Relaxed structures from a DFT study of gaseous MoH(CO)4; name: tetracarbonylhydridomolybdenum

They can include metastable forms and fragments. An ion may have rearranged or come apart. Learned potentials proposed many of the starting structures.

The neutral form of MoH(CO)4 (4 C, 1 H, 1 Mo and 4 O atoms, doublet), relaxed in ωB97X-D3(BJ):
10
pbc="F F F"
Mo 0.134 -0.509 0.33
H -0.226 0.865 -0.56
C 0.009 1.154 1.475
O -0.1 2.177 1.964
C -1.865 -0.834 0.601
O -2.989 -0.971 0.726
C 2.125 -0.152 0.037
O 3.221 0.091 -0.155
C -0.079 -0.892 -1.645
O -0.231 -0.929 -2.773

The cation of MoH(CO)4 (4 C, 1 H, 1 Mo and 4 O atoms, charge +1, singlet), relaxed in ωB97X-D3(BJ):
10
pbc="F F F"
Mo 0.139 -0.701 0.22
H -0.183 0.403 -0.964
C 0.244 0.142 2.129
O 0.292 0.647 3.133
C -1.598 0.243 0.214
O -2.59 0.786 0.209
C 1.451 0.726 -0.166
O 2.202 1.544 -0.385
C 0.052 -1.669 -1.682
O -0.008 -2.12 -2.708

The anion of MoH(CO)4 (4 C, 1 H, 1 Mo and 4 O atoms, charge -1, singlet), relaxed in ωB97X-D3(BJ):
10
pbc="F F F"
Mo 0.466 -0.252 -0.276
H 1.92 -1.036 -1.129
C 0.093 -1.942 0.779
O -0.201 -2.849 1.423
C 0.742 1.492 -1.271
O 0.816 2.521 -1.781
C 0.157 0.768 1.336
O 0.017 1.381 2.317
C -1.434 -0.08 -0.586
O -2.575 -0.004 -0.812
